Relaxed structures: Fm-3m LiF(100) on R-3m Ca2AsI(10-14)

10 cells of LiF(100) on 2 of Ca2AsI(10-14), with [021] along [1-210]; the film is strained by +1.0% and −1.4% in the plane and +0.4% along its normal. The learned potential PET-MAD placed the film on the substrate, for up to three pairs of terminations. DFT then relaxed up to 6 Å on each side of the interface, with the rest of the substrate held and the rest of the film rigid, and the same atoms of each slab alone.

The interface (12 As, 24 Ca, 90 F, 12 I and 90 Li atoms), relaxed in r2SCAN+rVV10:
228
Lattice="8.7439 0 0 0 8.961 0 0 0 48" pbc="T T F"
I 2.186 2.826 6.708
I 6.558 2.826 6.708
Ca 4.368 5.431 6.744
Ca 8.74 5.431 6.744
As 2.182 7.234 6.773
As 6.554 7.234 6.773
Ca 4.366 0.179 7.021
Ca 8.738 0.179 7.021
Ca 2.181 7.485 9.683
Ca 6.553 7.485 9.683
As 4.37 0.432 9.905
As 8.742 0.432 9.905
I 0 4.909 9.95
I 4.372 4.909 9.95
Ca 2.186 2.34 10.104
Ca 6.558 2.34 10.104
Ca 0 0.659 12.791
Ca 4.372 0.659 12.791
As 2.186 2.562 13.021
As 6.558 2.562 13.021
I 2.186 7.042 13.021
I 6.558 7.042 13.021
Ca 0 4.465 13.251
Ca 4.372 4.465 13.251
Ca 2.186 2.792 15.919
Ca 6.558 2.792 15.919
I 0 0.214 16.149
I 4.372 0.214 16.149
As 0 4.695 16.149
As 4.372 4.695 16.149
Ca 2.186 6.598 16.379
Ca 6.558 6.598 16.379
Ca 4.378 4.929 19.041
Ca 8.734 4.935 19.036
As 2.193 6.838 19.245
I 6.559 2.347 19.282
I 2.183 2.36 19.279
As 6.549 6.854 19.25
Ca 0.005 8.742 19.493
Ca 4.367 8.77 19.509
Ca 2.24 7.061 22.094
Ca 6.507 7.083 22.11
I 8.686 4.47 22.316
As 4.359 0.06 22.448
I 4.387 4.462 22.371
As 0.032 8.907 22.4
Ca 2.098 1.912 22.618
Ca 6.662 1.812 22.675
F 1.48 2.531 24.854
Li 0.424 0.645 25.048
F 7.291 1.858 24.975
Li 3.982 8.105 25.102
F 3.029 6.229 25.341
Li 8.288 3.584 25.358
Li 2.224 4.441 25.443
Li 4.792 5.344 25.44
F 5.718 7.087 25.385
F 6.552 4.445 25.473
F 0.461 5.306 25.515
F 2.193 8.895 25.49
Li 6.525 8.861 25.469
F 4.851 0.881 25.624
Li 3.129 1.673 25.587
Li 5.621 2.676 25.618
F 3.922 3.511 25.553
Li 7.465 6.211 25.581
Li 1.296 7.136 25.557
F 8.278 7.981 25.589
F 0.428 0.884 27.444
F 8.331 3.467 27.373
F 2.169 4.39 27.441
Li 6.56 4.435 27.45
Li 3.079 6.256 27.421
Li 5.665 7.127 27.424
Li 2.192 8.896 27.425
Li 4.805 0.798 27.501
F 3.029 1.749 27.492
Li 7.449 1.724 27.54
F 5.723 2.644 27.502
Li 3.926 3.546 27.484
Li 0.452 5.308 27.459
F 4.797 5.335 27.451
F 7.428 6.199 27.495
F 1.325 7.104 27.489
F 3.944 8.001 27.498
Li 8.321 8.041 27.48
F 6.579 8.929 27.476
Li 1.306 2.602 27.559
F 0.437 5.305 29.448
Li 4.814 5.335 29.442
Li 3.932 8.001 29.442
Li 0.447 0.831 29.459
F 4.814 0.847 29.466
Li 3.066 1.73 29.471
F 7.445 1.742 29.472
F 1.306 2.639 29.473
Li 5.685 2.64 29.469
F 3.936 3.533 29.457
Li 8.306 3.534 29.469
Li 2.195 4.438 29.454
F 6.568 4.421 29.451
F 3.059 6.208 29.458
Li 7.432 6.221 29.453
Li 1.323 7.112 29.453
F 5.689 7.115 29.463
F 8.314 8.014 29.459
F 2.183 8.911 29.46
Li 6.556 8.896 29.463
F 0.44 0.843 31.45
Li 4.812 0.843 31.45
F 3.063 1.739 31.45
Li 7.435 1.739 31.45
Li 1.315 2.635 31.45
F 5.687 2.635 31.45
Li 3.938 3.531 31.45
F 8.31 3.531 31.45
F 2.189 4.427 31.45
Li 6.561 4.427 31.45
Li 0.44 5.323 31.45
F 4.812 5.323 31.45
Li 3.063 6.219 31.45
F 7.435 6.219 31.45
F 1.315 7.115 31.45
Li 5.687 7.115 31.45
F 3.938 8.012 31.45
Li 8.31 8.012 31.45
Li 2.189 8.908 31.45
F 6.561 8.908 31.45
Li 0.44 0.843 33.44
F 4.812 0.843 33.44
Li 3.063 1.739 33.44
F 7.435 1.739 33.44
F 1.315 2.635 33.44
Li 5.687 2.635 33.44
F 3.938 3.531 33.44
Li 8.31 3.531 33.44
Li 2.189 4.427 33.44
F 6.561 4.427 33.44
F 0.44 5.323 33.44
Li 4.812 5.323 33.44
F 3.063 6.219 33.44
Li 7.435 6.219 33.44
Li 1.315 7.115 33.44
F 5.687 7.115 33.44
Li 3.938 8.012 33.44
F 8.31 8.012 33.44
F 2.189 8.908 33.44
Li 6.561 8.908 33.44
F 0.44 0.843 35.43
Li 4.812 0.843 35.43
F 3.063 1.739 35.43
Li 7.435 1.739 35.43
Li 1.315 2.635 35.43
F 5.687 2.635 35.43
Li 3.938 3.531 35.43
F 8.31 3.531 35.43
F 2.189 4.427 35.43
Li 6.561 4.427 35.43
Li 0.44 5.323 35.43
F 4.812 5.323 35.43
Li 3.063 6.219 35.43
F 7.435 6.219 35.43
F 1.315 7.115 35.43
Li 5.687 7.115 35.43
F 3.938 8.012 35.43
Li 8.31 8.012 35.43
Li 2.189 8.908 35.43
F 6.561 8.908 35.43
Li 0.44 0.843 37.42
F 4.812 0.843 37.42
Li 3.063 1.739 37.42
F 7.435 1.739 37.42
F 1.315 2.635 37.42
Li 5.687 2.635 37.42
F 3.938 3.531 37.42
Li 8.31 3.531 37.42
Li 2.189 4.427 37.42
F 6.561 4.427 37.42
F 0.44 5.323 37.42
Li 4.812 5.323 37.42
F 3.063 6.219 37.42
Li 7.435 6.219 37.42
Li 1.315 7.115 37.42
F 5.687 7.115 37.42
Li 3.938 8.012 37.42
F 8.31 8.012 37.42
F 2.189 8.908 37.42
Li 6.561 8.908 37.42
F 0.442 0.843 39.413
Li 4.816 0.845 39.423
F 3.066 1.739 39.413
Li 7.439 1.741 39.423
Li 1.318 2.637 39.423
F 5.689 2.635 39.413
Li 3.942 3.533 39.423
F 8.312 3.531 39.413
F 2.191 4.427 39.413
Li 6.565 4.429 39.423
Li 0.444 5.325 39.423
F 4.814 5.323 39.413
Li 3.067 6.221 39.423
F 7.437 6.219 39.413
F 1.317 7.115 39.413
Li 5.69 7.117 39.423
F 3.94 8.011 39.413
Li 8.314 8.014 39.423
Li 2.193 8.91 39.423
F 6.563 8.908 39.413
Li 0.442 0.841 41.36
F 4.816 0.843 41.442
Li 3.065 1.737 41.36
F 7.439 1.739 41.442
F 1.318 2.635 41.442
Li 5.688 2.633 41.36
F 3.941 3.531 41.442
Li 8.312 3.529 41.36
Li 2.191 4.425 41.36
F 6.565 4.428 41.442
F 0.444 5.324 41.442
Li 4.814 5.321 41.36
F 3.067 6.22 41.442
Li 7.437 6.217 41.36
Li 1.316 7.114 41.36
F 5.69 7.116 41.442
Li 3.94 8.01 41.36
F 8.313 8.012 41.442
F 2.192 8.908 41.442
Li 6.563 8.906 41.36

The strained slab of Fm-3m LiF(100) alone (90 F and 90 Li atoms), relaxed in r2SCAN+rVV10:
180
Lattice="8.7439 0 0 0 8.961 0 0 0 30.24" pbc="T T F"
F 4.809 0.87 7.133
F 7.432 1.766 7.132
F 1.311 2.662 7.133
F 3.934 3.558 7.133
F 6.558 4.454 7.133
F 0.437 5.35 7.133
F 3.06 6.247 7.133
F 5.683 7.142 7.133
F 8.306 8.038 7.133
F 2.186 8.935 7.133
Li 0.437 0.869 7.192
Li 3.06 1.765 7.192
Li 5.683 2.66 7.192
Li 8.306 3.555 7.192
Li 2.185 4.453 7.193
Li 4.809 5.349 7.192
Li 7.431 6.245 7.192
Li 1.311 7.14 7.192
Li 3.933 8.036 7.192
Li 6.557 8.933 7.193
F 0.437 0.87 9.147
Li 4.808 0.869 9.135
F 3.06 1.766 9.147
Li 7.431 1.765 9.136
Li 1.31 2.662 9.136
F 5.683 2.662 9.147
Li 3.934 3.557 9.135
F 8.306 3.558 9.147
F 2.186 4.455 9.147
Li 6.557 4.453 9.135
Li 0.435 5.35 9.135
F 4.809 5.351 9.147
Li 3.059 6.245 9.136
F 7.432 6.247 9.147
F 1.311 7.143 9.147
Li 5.682 7.142 9.136
F 3.934 8.039 9.147
Li 8.305 8.038 9.135
Li 2.184 8.934 9.134
F 6.558 8.935 9.147
Li 0.435 0.869 11.139
F 4.808 0.871 11.138
Li 3.058 1.766 11.138
F 7.431 1.767 11.138
F 1.311 2.663 11.138
Li 5.681 2.662 11.138
F 3.934 3.559 11.138
Li 8.304 3.558 11.139
Li 2.184 4.454 11.139
F 6.557 4.455 11.138
Li 4.807 5.35 11.139
F 0.436 5.351 11.138
F 3.059 6.247 11.138
Li 7.43 6.246 11.139
Li 1.309 7.143 11.139
F 5.683 7.143 11.138
Li 3.932 8.039 11.139
F 8.306 8.039 11.138
F 2.185 8.936 11.138
Li 6.556 8.935 11.139
F 0.435 0.871 13.132
Li 4.807 0.871 13.132
F 3.059 1.767 13.132
Li 7.431 1.767 13.132
Li 1.31 2.663 13.132
F 5.682 2.663 13.132
Li 3.933 3.559 13.132
F 8.305 3.559 13.132
F 2.184 4.455 13.132
Li 6.556 4.455 13.132
Li 0.435 5.352 13.132
F 4.807 5.352 13.132
Li 3.059 6.248 13.132
F 7.431 6.248 13.132
F 1.31 7.144 13.132
Li 5.682 7.144 13.132
F 3.933 8.04 13.132
Li 8.305 8.04 13.132
Li 2.184 8.936 13.132
F 6.556 8.936 13.132
Li 0.435 0.871 15.122
F 4.807 0.871 15.122
Li 3.059 1.767 15.122
F 7.431 1.767 15.122
F 1.31 2.663 15.122
Li 5.682 2.663 15.122
F 3.933 3.559 15.122
Li 8.305 3.559 15.122
Li 2.184 4.455 15.122
F 6.556 4.455 15.122
F 0.435 5.352 15.122
Li 4.807 5.352 15.122
F 3.059 6.248 15.122
Li 7.431 6.248 15.122
Li 1.31 7.144 15.122
F 5.682 7.144 15.122
Li 3.933 8.04 15.122
F 8.305 8.04 15.122
F 2.184 8.936 15.122
Li 6.556 8.936 15.122
F 0.435 0.871 17.112
Li 4.807 0.871 17.112
F 3.059 1.767 17.112
Li 7.431 1.767 17.112
Li 1.31 2.663 17.112
F 5.682 2.663 17.112
Li 3.933 3.559 17.112
F 8.305 3.559 17.112
F 2.184 4.455 17.112
Li 6.556 4.455 17.112
Li 0.435 5.352 17.112
F 4.807 5.352 17.112
Li 3.059 6.248 17.112
F 7.431 6.248 17.112
F 1.31 7.144 17.112
Li 5.682 7.144 17.112
F 3.933 8.04 17.112
Li 8.305 8.04 17.112
Li 2.184 8.936 17.112
F 6.556 8.936 17.112
Li 0.435 0.871 19.102
F 4.807 0.871 19.102
Li 3.059 1.767 19.102
F 7.431 1.767 19.102
F 1.31 2.663 19.102
Li 5.682 2.663 19.102
F 3.933 3.559 19.102
Li 8.305 3.559 19.102
Li 2.184 4.455 19.102
F 6.556 4.455 19.102
F 0.435 5.352 19.102
Li 4.807 5.352 19.102
F 3.059 6.248 19.102
Li 7.431 6.248 19.102
Li 1.31 7.144 19.102
F 5.682 7.144 19.102
Li 3.933 8.04 19.102
F 8.305 8.04 19.102
F 2.184 8.936 19.102
Li 6.556 8.936 19.102
F 0.438 0.871 21.095
Li 4.811 0.873 21.105
F 3.061 1.767 21.095
Li 7.434 1.769 21.105
Li 1.314 2.665 21.105
F 5.684 2.663 21.095
Li 3.937 3.561 21.105
F 8.307 3.559 21.095
F 2.186 4.455 21.095
Li 6.56 4.457 21.105
Li 0.439 5.354 21.105
F 4.81 5.351 21.095
Li 3.062 6.25 21.105
F 7.433 6.248 21.095
F 1.312 7.144 21.095
Li 5.686 7.146 21.105
F 3.935 8.04 21.095
Li 8.309 8.042 21.105
Li 2.188 8.938 21.105
F 6.558 8.936 21.095
Li 0.437 0.869 23.042
Li 3.061 1.765 23.042
Li 5.684 2.661 23.042
Li 8.307 3.557 23.042
Li 2.186 4.454 23.042
Li 4.809 5.35 23.042
Li 7.433 6.246 23.042
Li 1.312 7.142 23.042
Li 3.935 8.038 23.042
Li 6.558 8.934 23.042
F 4.811 0.872 23.124
F 7.434 1.768 23.124
F 1.313 2.664 23.124
F 3.937 3.56 23.124
F 6.56 4.456 23.124
F 0.439 5.352 23.124
F 3.062 6.248 23.124
F 5.685 7.144 23.124
F 8.309 8.04 23.124
F 2.188 8.936 23.124
